Relaxed crystal structures

Na3PdSb (P213), relaxed in r2SCAN:
{"group": "P2_13", "cell": {"a": 7.674}, "sites": [["Na", "12b", 0.1297, 0.1942, 0.4519], ["Pd", "4a", 0.6801, 0.6801, 0.6801], ["Sb", "4a", 0.0594, 0.0594, 0.0594]]}

Rb2PdSb2 (Cmcm), relaxed in r2SCAN:
{"group": "Cmcm", "cell": {"a": 7.364, "b": 14.926, "c": 6.584}, "sites": [["Rb", "4c", 0, 0.8017, 0.25], ["Rb", "4c", 0, 0.4033, 0.25], ["Pd", "4a", 0, 0, 0], ["Sb", "8g", 0.1898, 0.1055, 0.25]]}
